Relaxed point defects in Ba5Ta4O15 (P-3m1)

Each is one defect in a periodic cell, named by the atoms that it adds and removes. Nearby atoms may have rearranged, and its site needn't be the most stable one. Unless it was free, the lattice is the bulk crystal's, which may come from another functional.

One Ta vacancy (Ba15O45Ta11, charge -5), loosely relaxed in r2SCAN:
71
Lattice="8.6996 5.0227 0 0 10.0454 0 0 0 11.8501" pbc="T T T"
O 2.958 10.012 0.048
O 4.411 12.525 0.049
O 1.637 2.406 0.105
O 5.736 4.984 0.051
O 0.003 5.248 0.098
O 7.055 7.421 0.098
O 4.284 7.506 0.053
O 1.452 7.61 0.051
O 7.243 12.628 0.052
Ta 5.761 6.677 1.22
Ta 2.933 11.702 1.218
Ta 8.698 11.762 1.22
O 2.948 3.29 2.347
O 4.26 5.812 2.295
O 7.17 5.848 2.348
O 1.421 5.935 2.347
O 5.746 8.312 2.345
O 4.432 10.836 2.301
O 1.526 10.871 2.346
O 7.274 10.958 2.344
O 8.697 13.495 2.296
Ba 0 3.35 2.383
Ba 5.797 3.35 2.487
Ba 2.898 8.374 2.487
Ta 2.914 5.035 3.719
Ta 5.78 10.057 3.718
Ta 8.696 15.05 3.718
O 1.461 4.195 4.56
O 4.336 4.226 4.61
O 2.927 6.668 4.616
O 8.698 6.684 4.558
O 1.41 9.202 4.61
O 4.363 9.249 4.619
O 7.237 9.216 4.551
O 5.773 11.69 4.617
O 7.289 14.224 4.618
Ba 5.778 6.687 5.096
Ba 2.916 11.711 5.095
Ba 8.698 11.744 5.095
Ba 0.001 3.349 6.779
Ba 5.8 3.35 6.821
Ba 2.899 8.373 6.821
O 2.953 3.401 7.159
O 7.264 5.789 7.164
O 1.52 5.884 7.165
O 5.745 8.424 7.159
O 1.432 10.814 7.159
O 7.178 10.906 7.158
O 4.414 5.898 7.329
O 0.001 8.297 7.33
O 4.285 10.922 7.338
Ta 0.001 0.008 8.092
Ta 2.895 5.02 8.094
Ta 5.807 10.042 8.094
Ba 2.699 1.793 9.384
O 1.7 4.333 9.444
O 8.697 6.409 9.444
Ba -0.001 6.469 9.381
Ba 5.997 6.813 9.381
O 7.003 9.351 9.441
O 4.426 4.191 9.565
O 2.946 6.761 9.568
O 1.484 9.143 9.566
O 4.276 9.216 9.568
O 5.758 11.78 9.57
O 7.219 14.16 9.567
Ta 5.8 3.348 10.611
Ta 2.901 8.373 10.611
Ba 0 0.192 11.759
Ba 2.736 4.929 11.759
Ba 5.967 9.95 11.755

One Ta vacancy (Ba15O45Ta11, charge -4, atomic moments summing to 0.9 μB), loosely relaxed in r2SCAN:
71
Lattice="8.6996 5.0227 0 0 10.0454 0 0 0 11.8501" pbc="T T T"
O 5.738 4.983 0.04
O 4.285 7.504 0.043
O 1.454 7.609 0.04
O 2.958 10.009 0.038
O 4.412 12.526 0.038
O 7.245 12.628 0.042
O 1.643 2.402 0.093
O 0.006 5.25 0.079
O 7.054 7.416 0.077
Ta 0 6.736 1.218
Ta 5.766 6.678 1.219
Ta 2.933 11.702 1.222
O 2.95 3.289 2.344
O 4.265 5.809 2.286
O 7.173 5.849 2.341
O 1.422 5.932 2.34
O 5.751 8.309 2.34
O 0.002 8.469 2.288
O 4.435 10.834 2.292
O 1.528 10.87 2.343
O 7.28 10.955 2.339
Ba 0 3.349 2.375
Ba 5.799 3.348 2.489
Ba 2.9 8.373 2.489
Ta 2.917 5.034 3.718
Ta 5.78 10.058 3.715
Ta 8.698 15.049 3.717
O -0.001 1.659 4.559
O 1.464 4.195 4.56
O 4.334 4.224 4.614
O 2.925 6.667 4.614
O 1.41 9.205 4.613
O 4.366 9.247 4.618
O 7.236 9.216 4.55
O 5.776 11.689 4.615
O 7.29 14.227 4.617
Ba 5.786 6.695 5.078
Ba 2.906 11.717 5.076
Ba 8.696 11.73 5.076
Ba 5.801 3.352 6.8
Ba 2.9 8.369 6.8
Ba 8.693 8.379 6.751
O 2.945 3.406 7.188
O 7.265 5.792 7.192
O 1.518 5.883 7.192
O 5.74 8.43 7.18
O 1.424 10.81 7.181
O 7.168 10.912 7.175
O 4.405 5.901 7.307
O 4.281 10.923 7.321
O 8.693 13.326 7.308
Ta 2.905 5.035 8.116
Ta 5.792 10.054 8.116
Ta 8.693 15.061 8.116
O 0.002 1.408 9.443
Ba 2.716 1.784 9.413
O 1.685 4.321 9.446
Ba 5.977 6.805 9.399
O 7.019 9.344 9.437
Ba 8.697 11.509 9.4
O 4.425 4.197 9.562
O 2.948 6.753 9.566
O 1.479 9.142 9.563
O 4.28 9.221 9.567
O 5.756 11.775 9.568
O 7.227 14.162 9.566
Ta 5.801 3.35 10.618
Ta 2.9 8.372 10.618
Ba 0 0.178 11.791
Ba 2.746 4.934 11.789
Ba 5.959 9.954 11.785

One interstitial O atom (Ba15O46Ta12, charge -1, atomic moments summing to 0.9 μB), loosely relaxed in r2SCAN:
73
Lattice="8.6996 5.0227 0 0 10.0454 0 0 0 11.8501" pbc="T T T"
O 0.02 5.013 0.016
O 5.755 4.984 0.049
Ba 2.868 5.126 0.043
O 4.369 7.525 0.016
O 1.538 7.572 0.049
Ba 0.019 10.035 0.018
O 1.256 2.473 0.097
O 5.146 12.295 0.517
Ta 5.824 6.678 1.244
Ta 3.015 11.744 1.197
Ta 8.686 11.739 1.235
O 1.528 0.882 2.241
O 2.997 3.338 2.241
O 1.451 5.85 2.279
O 4.381 5.906 2.317
O 7.253 5.852 2.29
O 5.848 8.335 2.28
O 0.05 8.353 2.309
O 7.276 10.926 2.277
O 4.267 10.805 2.394
Ba 0.048 3.342 2.487
Ba 2.922 8.386 2.505
Ba 5.871 3.413 2.654
Ta 2.91 5.044 3.727
Ta 5.805 10.033 3.74
Ta 0.07 10.062 3.727
O 0.017 1.661 4.58
O 1.527 4.148 4.577
O 4.351 4.263 4.618
O 2.837 6.67 4.605
O 4.467 9.122 4.638
O 1.518 9.292 4.587
O 7.283 9.266 4.572
O 5.788 11.667 4.631
O 7.4 14.24 4.656
Ba 0.008 6.684 5.131
Ba 5.83 6.694 5.121
Ba 2.929 11.719 5.073
Ba 0.029 3.343 6.75
Ba 2.907 8.356 6.76
Ba 5.808 13.377 6.806
O 1.337 0.81 7.225
O 2.949 3.383 7.249
O 4.269 5.929 7.241
O 1.454 5.783 7.308
O 7.218 5.756 7.294
O 0.021 8.364 7.301
O 5.9 8.379 7.276
O 4.387 10.787 7.262
O 7.21 10.902 7.304
Ta 2.932 5.016 8.14
Ta 5.826 10.005 8.154
Ta 8.668 15.033 8.152
Ba 2.866 11.637 9.226
Ba 5.812 6.666 9.375
Ba 8.689 11.704 9.394
O 4.47 4.244 9.483
O 1.462 4.122 9.602
O 2.889 6.715 9.6
O 8.685 6.695 9.573
O 4.355 9.145 9.563
O 1.484 9.196 9.591
O 7.287 9.198 9.601
O 5.741 11.711 9.638
O 7.21 14.167 9.641
Ta 0.051 3.311 10.644
Ta 2.913 8.37 10.636
Ta 5.72 3.304 10.683
O 3.595 2.755 11.362
O 7.201 7.477 11.832
Ba 5.87 9.923 11.835
O 2.983 10.066 11.83
O 7.483 12.575 11.782

One interstitial Ba atom (Ba16O45Ta12, charge +2), loosely relaxed in r2SCAN:
73
Lattice="8.6996 5.0227 0 0 10.0454 0 0 0 11.8501" pbc="T T T"
O 1.452 2.563 0.021
Ta 2.893 1.709 1.145
Ta 0.003 6.668 1.141
Ta 5.793 6.678 1.14
O 0.218 8.375 1.995
O 7.197 5.81 2.142
O 4.366 10.939 2.147
O 1.465 0.882 2.215
O 2.92 3.314 2.23
O 1.391 5.793 2.167
O 4.335 5.912 2.212
O 5.789 8.334 2.166
O 7.234 11.013 2.247
Ba 5.733 3.413 2.33
Ba 2.899 8.385 2.319
Ba 8.621 8.367 2.459
Ta 0.126 9.971 3.465
Ta 2.856 5.01 3.638
Ta 5.76 10.333 3.623
O 7.577 13.757 4.073
O 4.271 9.483 4.405
O 1.476 4.107 4.502
O 4.352 4.338 4.497
O 8.367 6.45 4.525
O 2.743 6.686 4.458
O 1.501 9.32 4.492
O 7.114 9.354 4.467
Ba 5.341 7.31 4.577
O 5.695 11.848 4.637
Ba 2.785 1.656 5.031
Ba 8.681 11.64 5.095
Ba 6.622 4.974 5.842
Ba 2.773 8.333 6.704
Ba 8.683 8.372 6.65
O 5.68 8.18 7.103
O 4.362 5.628 7.222
O 1.484 5.874 7.232
O 1.489 10.71 7.231
Ba 5.349 12.723 7.186
O 8.368 13.566 7.194
O 2.742 3.29 7.273
O 4.266 10.549 7.336
O 7.115 10.664 7.263
O 7.553 6.243 7.635
Ta 2.865 4.97 8.09
Ta 5.757 9.697 8.113
Ta 0.113 10.047 8.256
Ba 8.626 11.651 9.272
Ba 5.739 6.562 9.395
Ba 2.89 11.635 9.411
O 4.334 4.058 9.519
O 2.93 6.654 9.501
O 7.232 9.009 9.487
O 1.462 9.086 9.506
O 1.387 4.179 9.556
O 4.365 9.076 9.582
O 5.79 11.676 9.574
O 7.196 14.199 9.577
O 0.204 1.604 9.722
Ta 0.001 3.309 10.589
Ta 2.893 8.267 10.585
Ta 5.793 13.339 10.596
O 1.449 7.405 11.7
Ba 2.881 4.988 11.788
O 5.717 4.984 11.787
O 4.308 7.496 11.796
O 7.222 7.483 11.78
O 2.844 10.005 11.787
Ba 5.784 10.006 11.792
O 8.605 10.009 11.789
O 4.308 12.521 11.785
O 7.222 12.536 11.802
Ba 8.682 15.033 11.788

One interstitial Ba atom (Ba16O45Ta12, charge +3, atomic moments summing to 0.9 μB), loosely relaxed in r2SCAN:
73
Lattice="8.6996 5.0227 0 0 10.0454 0 0 0 11.8501" pbc="T T T"
Ta 2.882 1.681 1.142
Ta 5.799 6.657 1.112
Ta 8.677 11.707 1.159
O 0.041 8.34 2.125
O 5.766 8.342 2.117
O 4.325 10.908 2.124
O 1.434 0.86 2.228
O 2.901 3.307 2.205
O 1.351 5.795 2.169
O 7.183 5.85 2.194
O 4.323 5.899 2.19
O 7.193 10.953 2.183
Ba 2.823 8.381 2.326
Ba 5.74 3.404 2.385
Ba 8.632 8.366 2.455
Ta 2.867 4.979 3.643
Ta 0.012 9.999 3.556
Ta 5.746 10.237 3.569
O 7.379 13.98 4.341
O 2.725 6.672 4.429
Ba 5.335 7.195 4.387
O 7.118 9.319 4.436
O 4.258 9.395 4.377
O 1.49 4.074 4.487
O 4.372 4.375 4.542
O 1.41 9.246 4.492
O 5.67 11.787 4.526
O 8.434 6.526 4.606
Ba 2.735 11.615 5.002
Ba 8.662 11.743 5.026
Ba 6.694 5.36 6.203
Ba 0.034 3.506 6.598
Ba 2.895 8.248 6.648
Ba 5.422 12.722 6.895
O 5.794 8.14 7.073
O 2.792 3.288 7.245
O 4.342 5.711 7.244
O 1.486 5.863 7.223
O 1.568 10.572 7.216
O 7.138 10.679 7.223
O 8.326 13.587 7.213
O 4.32 10.546 7.266
O 7.828 6.469 7.991
Ta 2.875 4.957 8.088
Ta 5.786 9.693 8.06
Ta 0.265 9.938 8.319
Ba 8.621 11.639 9.265
Ba 2.967 11.655 9.361
O 4.323 4.094 9.517
O 1.369 4.157 9.524
O 2.885 6.635 9.538
Ba 5.711 6.575 9.473
O 7.229 9.022 9.488
O 4.343 9.055 9.535
O 5.781 11.706 9.496
O 7.186 4.179 9.555
O 1.449 9.04 9.55
O 0.254 1.537 9.727
Ta 5.794 13.328 10.543
Ta 2.923 8.247 10.616
Ta 8.697 8.399 10.618
O 1.407 2.51 11.81
Ba 2.882 4.972 11.799
O 5.734 4.984 11.796
O 1.424 7.443 11.762
O 4.304 7.48 11.787
O 7.208 7.46 11.75
O 2.842 9.991 11.769
Ba 5.767 10.028 11.765
O 8.61 9.981 11.771
O 4.287 12.511 11.759
O 7.221 12.525 11.762
Ba 8.672 15.012 11.829

One interstitial Ta atom (Ba15O45Ta13, charge +5), loosely relaxed in r2SCAN:
73
Lattice="8.6996 5.0227 0 0 10.0454 0 0 0 11.8501" pbc="T T T"
Ta 2.942 1.7 1.123
Ta 5.747 6.727 1.12
Ta 8.697 11.666 1.121
O 1.44 0.832 2.227
O 2.881 3.305 2.191
O 1.418 5.896 2.191
O 4.393 5.87 2.19
O 7.253 5.861 2.222
O 5.81 8.329 2.189
O 4.304 10.894 2.191
O 7.28 10.918 2.191
O 8.694 13.404 2.224
Ba 5.752 3.321 2.463
Ba -0.001 3.401 2.463
Ba 2.939 8.348 2.464
Ta 8.688 5.025 3.165
Ta 2.898 5.025 3.667
Ta 5.797 10.044 3.667
O 1.484 4.184 4.516
O 4.336 4.217 4.51
O 2.881 6.67 4.516
O 4.361 9.243 4.516
O 7.213 9.2 4.51
O 5.824 11.691 4.514
O 0.01 1.505 4.587
O 7.394 4.282 4.587
O 1.302 9.281 4.583
Ba 3.022 1.749 4.996
Ba 5.685 6.762 5.002
Ba 8.697 11.58 4.998
Ta 0.02 10.044 5.869
Ba 0.002 3.484 6.739
Ba 3.025 8.3 6.74
Ba 5.687 13.327 6.738
O 1.31 0.756 7.148
O 0.007 8.538 7.15
O 2.881 3.376 7.22
O 4.337 5.827 7.222
O 7.399 5.772 7.152
O 1.485 5.862 7.225
O 5.824 8.4 7.223
O 4.365 10.851 7.224
O 7.216 10.889 7.22
Ta 2.902 5.02 8.07
Ta 5.802 10.047 8.069
Ta 8.691 5.024 8.569
Ba 2.943 1.699 9.271
Ba 0.001 6.646 9.272
Ba 5.753 6.724 9.276
O 1.419 4.149 9.544
O 4.392 4.177 9.548
O 7.254 4.19 9.511
O 2.884 6.742 9.545
O 8.697 6.69 9.51
O 1.44 9.215 9.513
O 4.302 9.2 9.545
O 7.28 9.179 9.547
O 5.814 11.765 9.545
Ta 5.748 3.32 10.617
Ta 2.943 8.346 10.611
Ta 8.698 8.427 10.615
O 1.43 2.48 11.794
O 4.348 2.512 11.794
O 0 5.024 11.793
Ba 2.897 5.024 11.793
O 5.835 5.024 11.792
Ba 8.698 5.024 11.794
O 4.347 7.535 11.791
O 7.265 7.505 11.791
O 1.43 7.567 11.793
O 2.863 10.046 11.795
Ba 5.796 10.046 11.793
O 7.265 12.587 11.792

One interstitial Ta atom (Ba15O45Ta13, charge +4, atomic moments summing to 0.8 μB), loosely relaxed in r2SCAN:
73
Lattice="8.6996 5.0227 0 0 10.0454 0 0 0 11.8501" pbc="T T T"
Ta 2.933 1.695 1.132
Ta 5.761 6.719 1.131
Ta 8.698 11.68 1.131
O 1.449 0.837 2.222
O 2.886 3.31 2.195
O 1.419 5.887 2.195
O 4.389 5.87 2.195
O 7.248 5.864 2.216
O 5.808 8.333 2.194
O 4.311 10.897 2.195
O 7.277 10.913 2.196
O 8.695 13.395 2.221
Ba 5.762 3.328 2.454
Ba 2.931 8.352 2.455
Ba 8.699 8.413 2.455
Ta 8.693 5.025 3.235
Ta 2.897 5.024 3.66
Ta 5.798 10.046 3.66
O 1.481 4.191 4.518
O 4.328 4.21 4.511
O 2.887 6.668 4.515
O 4.366 9.238 4.516
O 7.215 9.21 4.512
O 5.816 11.691 4.516
O 0.003 1.549 4.585
O 7.352 4.26 4.586
O 1.335 9.265 4.583
Ba 3.01 1.741 5.002
Ba 5.689 6.76 5.004
Ba 8.697 11.592 5.002
Ta 0.004 10.046 5.868
Ba 0.002 3.476 6.735
Ba 3.011 8.307 6.734
Ba 5.691 13.33 6.735
O 1.343 0.774 7.149
O 2.887 3.378 7.219
O 4.331 5.833 7.221
O 7.36 5.795 7.153
O 1.482 5.855 7.225
O 5.815 8.401 7.222
O 0.006 8.497 7.151
O 4.37 10.856 7.224
O 7.217 10.882 7.218
Ta 2.901 5.021 8.076
Ta 5.802 10.047 8.076
Ta 0 -0.001 8.5
Ba 2.935 1.695 9.281
Ba 0 6.656 9.281
Ba 5.764 6.718 9.283
O 0 1.675 9.514
O 1.421 4.155 9.54
O 4.387 4.174 9.542
O 7.25 4.185 9.514
O 2.888 6.737 9.542
O 1.451 9.209 9.52
O 4.309 9.199 9.541
O 7.28 9.184 9.542
O 5.811 11.76 9.54
Ta 5.763 3.328 10.606
Ta -0.001 3.39 10.605
Ta 2.935 8.351 10.604
O 1.437 2.492 11.793
O 4.349 2.512 11.793
O 0 5.024 11.793
Ba 2.898 5.023 11.793
O 5.824 5.023 11.79
Ba 8.698 5.023 11.794
O 4.349 7.534 11.792
O 7.261 7.514 11.789
O 1.436 7.556 11.796
O 2.876 10.046 11.796
Ba 5.798 10.047 11.793
O 7.26 12.576 11.792

O in place of one Ba atom (Ba14O46Ta12, charge +2, atomic moments summing to 1.7 μB), loosely relaxed in r2SCAN:
72
Lattice="8.6996 5.0227 0 0 10.0454 0 0 0 11.8501" pbc="T T T"
O 1.498 2.5 0.003
Ba 2.946 5.045 0.006
O 0.02 5.058 0.004
O 5.851 5.041 0.062
O 1.452 7.573 0.058
O 4.401 7.554 0.062
O 2.922 10.052 0.079
O 4.392 12.525 0.059
O 7.274 12.558 0.082
Ta 2.852 1.714 1.17
Ta 0.015 6.628 1.17
Ta 5.819 6.707 1.227
O 2.946 3.342 2.233
O 1.475 5.895 2.231
O 1.463 0.946 2.332
Ba 0.047 3.372 2.325
O 4.436 5.902 2.307
O 7.315 5.938 2.303
O 5.903 8.38 2.303
O 7.356 10.834 2.337
O 0.008 8.394 2.357
O 4.377 10.868 2.359
Ba 5.78 3.341 2.509
Ba 2.89 8.351 2.508
Ta 8.666 14.918 3.55
Ta 5.659 10.086 3.554
Ta 2.897 5.019 3.691
O 1.467 4.191 4.474
O 4.302 4.171 4.577
O 7.274 4.327 4.599
O 2.862 6.659 4.582
O 4.486 9.154 4.601
O 1.413 9.429 4.585
O 5.968 11.573 4.592
O 8.613 7.013 4.722
O 7.475 8.986 4.7
Ba 2.749 1.814 5.219
Ba 0.041 6.49 5.219
Ba 5.629 6.602 5.182
O 8.003 7.98 5.465
Ba 2.844 8.417 6.727
Ba 5.814 13.343 6.732
O 3.015 3.391 7.308
O 7.194 5.76 7.266
O 1.521 5.937 7.313
O 5.68 8.38 7.27
O 1.445 10.809 7.285
O 4.375 10.864 7.293
O 7.18 10.907 7.288
O 8.695 13.435 7.291
O 4.303 5.836 7.351
Ta 8.659 5.065 8.111
Ta 5.796 10.016 8.125
Ta 2.837 5.006 8.176
Ba 2.896 1.674 9.332
Ba 5.797 6.69 9.346
Ba 8.695 11.724 9.334
O 0.006 1.668 9.602
O 1.469 4.192 9.635
O 1.497 9.201 9.619
O 4.34 9.207 9.621
O 7.251 9.209 9.608
O 5.82 11.75 9.611
O 7.247 14.212 9.622
O 4.39 4.176 9.661
O 2.917 6.726 9.651
Ta 8.672 8.353 10.517
Ta 2.899 8.38 10.628
Ta 5.811 13.387 10.628
O 7.308 7.559 11.847
Ba 0.002 10.033 11.825
Ba 5.795 10.045 11.831

O in place of one Ba atom (Ba14O46Ta12, charge -2), loosely relaxed in r2SCAN:
72
Lattice="8.6996 5.0227 0 0 10.0454 0 0 0 11.8501" pbc="T T T"
O 4.421 2.556 0.008
O 0.101 4.932 0.041
Ba 2.884 5.022 0.004
O 1.525 7.488 0.013
O 4.374 7.576 0.028
O 7.257 7.626 0.061
O 6.689 4.329 0.205
Ta 2.861 1.653 1.204
Ta 0 6.741 1.184
Ta 5.839 6.816 1.29
O 1.516 0.877 2.309
O 2.917 3.334 2.258
O 1.459 5.87 2.27
O 4.391 5.91 2.27
O 5.764 8.436 2.289
O 4.352 10.928 2.278
O 7.293 10.894 2.277
O 8.678 13.339 2.282
O 7.174 5.98 2.381
Ba 5.78 3.343 2.523
Ba 0.036 3.373 2.476
Ba 2.863 8.397 2.465
Ta 2.893 5.048 3.694
Ta 8.694 5.037 3.676
Ta 5.798 10.08 3.723
O 0.033 1.639 4.581
O 1.491 4.213 4.584
O 4.325 4.233 4.568
O 7.294 4.215 4.584
O 2.901 6.684 4.577
O 1.414 9.231 4.551
O 4.375 9.249 4.583
O 7.219 9.224 4.566
O 5.818 11.706 4.618
Ba 2.888 1.68 5.092
Ba 0.011 6.712 5.093
Ba 5.805 6.698 5.101
Ba 0.013 3.35 6.76
Ba 5.813 3.359 6.767
Ba 2.897 8.373 6.759
O 7.311 5.853 7.243
O 0.06 8.415 7.247
O 1.428 0.829 7.277
O 2.908 3.373 7.253
O 1.501 5.83 7.274
O 4.336 5.833 7.277
O 5.836 8.404 7.252
O 4.377 10.84 7.272
O 7.223 10.88 7.277
Ta 5.807 10.037 8.141
Ta 2.917 4.999 8.151
Ta 0.005 10.044 8.154
Ba 5.824 6.713 9.335
Ba 0.037 6.688 9.361
Ba 2.883 11.701 9.379
O 7.15 14.143 9.392
O 1.517 9.17 9.534
O 4.357 4.116 9.553
O 1.438 4.156 9.572
O 2.936 6.713 9.598
O 8.692 6.727 9.551
O 4.35 9.171 9.572
O 7.296 9.188 9.592
O 5.787 11.686 9.569
Ta 2.868 8.391 10.644
Ta 5.844 13.344 10.571
Ta 0.014 3.294 10.659
O 5.635 5.326 11.672
O 7.362 12.224 11.686
O 1.536 2.52 11.822
Ba 5.81 10.05 11.842
O 2.998 10.062 11.845

O in place of one Ba atom (Ba14O46Ta12, charge -4), loosely relaxed in r2SCAN:
72
Lattice="8.6996 5.0227 0 0 10.0454 0 0 0 11.8501" pbc="T T T"
O 2.891 9.989 0.064
Ta 5.82 6.652 1.162
Ta 8.686 11.766 1.151
Ta 2.547 11.494 1.397
O 0.661 1.033 1.621
O 4.517 10.926 2.149
O 2.753 3.227 2.24
O 1.419 5.845 2.231
O 4.287 5.787 2.168
O 0.033 8.315 2.199
O 5.705 8.334 2.208
O 7.307 10.912 2.247
O 7.001 5.925 2.401
Ba 8.606 8.427 2.439
Ba 5.788 13.377 2.413
Ba 2.927 8.227 2.458
O 2.29 10.594 3.073
Ta 0.156 10.079 3.523
Ta 2.873 4.975 3.645
Ta 5.7 10.072 3.633
O 7.323 4.26 4.417
O 0.105 1.623 4.509
O 4.283 4.11 4.51
O 2.994 6.595 4.543
O 7.136 9.162 4.485
O 1.432 4.249 4.57
O 1.262 8.963 4.592
O 4.34 9.245 4.573
O 5.823 11.681 4.573
Ba 5.878 6.65 4.98
Ba 8.634 11.756 5
Ba 2.939 1.72 5.193
Ba 5.843 3.379 6.712
Ba 2.866 8.364 6.682
Ba 8.677 8.375 6.704
O 4.333 5.792 7.212
O 1.498 5.906 7.225
O 7.293 5.863 7.215
O 7.227 10.821 7.225
O 2.815 3.387 7.301
O 5.752 8.396 7.251
O 1.43 10.818 7.279
O 4.384 10.892 7.297
O 8.632 13.424 7.261
Ta 2.887 5.049 8.125
Ta 5.807 10.033 8.139
Ta 8.673 5.016 8.154
Ba 2.877 1.671 9.406
Ba 5.8 6.687 9.35
Ba 8.676 11.723 9.352
O 1.363 4.239 9.524
O 4.351 4.19 9.529
O 7.179 4.192 9.473
O 2.917 6.729 9.526
O 8.672 6.776 9.47
O 1.472 9.168 9.524
O 7.224 9.203 9.549
O 5.819 11.756 9.517
O 4.298 9.224 9.589
Ta 0 3.289 10.634
Ta 5.799 3.355 10.623
Ta 2.838 8.378 10.633
O 1.494 2.607 11.707
O 4.41 2.564 11.751
Ba 2.886 4.939 11.821
O 5.764 5.043 11.789
O 1.479 7.414 11.776
O 4.305 7.52 11.794
O 7.188 7.58 11.814
O 8.662 10.03 11.812
Ba 5.739 10.07 11.83
O 7.242 12.504 11.782

O in place of one Ba atom (Ba14O46Ta12, charge +1, atomic moments summing to 0.9 μB), loosely relaxed in r2SCAN:
72
Lattice="8.6996 5.0227 0 0 10.0454 0 0 0 11.8501" pbc="T T T"
O 1.494 2.497 0.007
Ba 2.943 5.043 -0.001
O 0.014 5.06 0.007
O 7.306 7.561 0
O 5.85 5.043 0.072
O 1.448 7.576 0.072
O 4.395 7.557 0.071
O 2.917 10.052 0.093
O 4.389 12.526 0.071
O 7.27 12.563 0.094
Ta 2.856 1.714 1.172
Ta 0.015 6.629 1.169
Ta 5.823 6.71 1.22
O 2.947 3.349 2.229
O 1.478 5.892 2.227
O 1.46 0.954 2.34
Ba 0.052 3.374 2.304
O 4.438 5.906 2.303
O 7.318 5.941 2.299
O 5.9 8.385 2.295
O 7.356 10.835 2.339
O 4.383 10.867 2.35
O 0.012 8.4 2.352
Ba 5.778 3.341 2.508
Ba 2.89 8.352 2.51
Ta 8.669 14.922 3.549
Ta 5.664 10.087 3.563
Ta 2.9 5.021 3.687
O 1.468 4.188 4.462
O 4.304 4.173 4.572
O 7.272 4.33 4.591
O 2.862 6.659 4.576
O 4.484 9.152 4.594
O 1.419 9.438 4.58
O 5.965 11.585 4.584
O 8.59 7.027 4.71
O 7.462 9.01 4.653
Ba 5.628 6.594 5.214
Ba 2.73 1.826 5.258
Ba 0.046 6.472 5.255
O 7.983 8.008 5.444
Ba 2.862 8.409 6.763
Ba 5.816 13.337 6.763
O 3.026 3.377 7.318
O 7.199 5.732 7.263
O 4.314 5.843 7.347
O 1.531 5.931 7.319
O 0.004 8.388 7.293
O 5.662 8.387 7.257
O 1.457 10.784 7.285
O 4.369 10.868 7.297
O 7.168 10.93 7.283
Ta 8.674 5.04 8.095
Ta 5.803 10.008 8.097
Ta 2.872 5.002 8.152
Ba 5.8 6.695 9.316
Ba 2.895 11.716 9.316
Ba 8.695 11.709 9.314
O 0.003 1.668 9.601
O 1.466 4.188 9.646
O 1.487 9.2 9.638
O 4.332 9.212 9.641
O 7.252 9.205 9.601
O 5.815 11.752 9.635
O 7.249 14.208 9.64
O 4.386 4.181 9.675
O 2.915 6.724 9.671
Ta 8.678 8.35 10.508
Ta 2.901 8.378 10.623
Ta 5.814 13.386 10.623
Ba 5.795 10.04 11.817
Ba 8.698 15.061 11.818

O in place of one Ba atom (Ba14O46Ta12, charge -1, atomic moments summing to 0.9 μB), loosely relaxed in r2SCAN:
72
Lattice="8.6996 5.0227 0 0 10.0454 0 0 0 11.8501" pbc="T T T"
O 4.484 2.597 0.017
O 0.086 4.939 0.027
Ba 2.869 5.018 0.001
O 1.523 7.492 0.009
O 4.393 7.551 0.035
Ba 5.802 10.042 -0.001
O 7.241 7.625 0.074
Ta 2.837 1.641 1.226
Ta 8.693 11.765 1.2
Ta 5.832 6.885 1.337
O 2.908 3.336 2.249
O 4.396 5.894 2.242
O 1.505 0.876 2.311
O 1.459 5.878 2.27
O 5.766 8.474 2.335
O 4.347 10.938 2.275
O 7.296 10.899 2.289
O 8.663 13.354 2.272
O 7.164 5.97 2.371
Ba 0.036 3.393 2.504
Ba 5.789 3.356 2.504
Ba 2.848 8.401 2.49
Ta 2.896 5.039 3.695
Ta 8.677 5.037 3.684
Ta 5.792 10.107 3.75
O 0.022 1.645 4.579
O 1.49 4.226 4.593
O 4.328 4.218 4.554
O 7.274 4.226 4.585
O 2.936 6.681 4.566
O 1.395 9.221 4.553
O 7.211 9.247 4.593
O 4.361 9.287 4.601
O 5.821 11.75 4.61
Ba 2.88 1.684 5.097
Ba 0.011 6.707 5.095
Ba 5.8 6.697 5.114
Ba 5.804 3.354 6.741
Ba 2.888 8.369 6.748
Ba 0.01 3.34 6.759
O 5.809 8.366 7.238
O 2.914 3.368 7.26
O 1.501 5.832 7.262
O 4.333 5.827 7.275
O 7.291 5.839 7.266
O 0.023 8.4 7.261
O 4.378 10.832 7.263
O 7.226 10.84 7.273
O 1.419 10.861 7.274
Ta 2.909 5.003 8.139
Ta 5.798 9.999 8.117
Ta 8.697 15.059 8.158
Ba 5.81 6.708 9.335
Ba 0.042 6.663 9.351
Ba 2.859 11.684 9.356
O 7.186 14.134 9.44
O 1.519 9.161 9.528
O 5.786 11.663 9.537
O 1.436 4.146 9.566
O 4.395 4.121 9.561
O 2.934 6.701 9.605
O 8.689 6.713 9.566
O 4.35 9.165 9.571
O 7.285 9.168 9.588
Ta 5.821 13.257 10.529
Ta 2.859 8.391 10.638
Ta 0.012 3.29 10.651
O 7.32 12.244 11.722
O 1.546 2.524 11.818
O 6.875 4.514 11.844
O 5.736 5.268 11.778
O 3.005 10.069 11.842
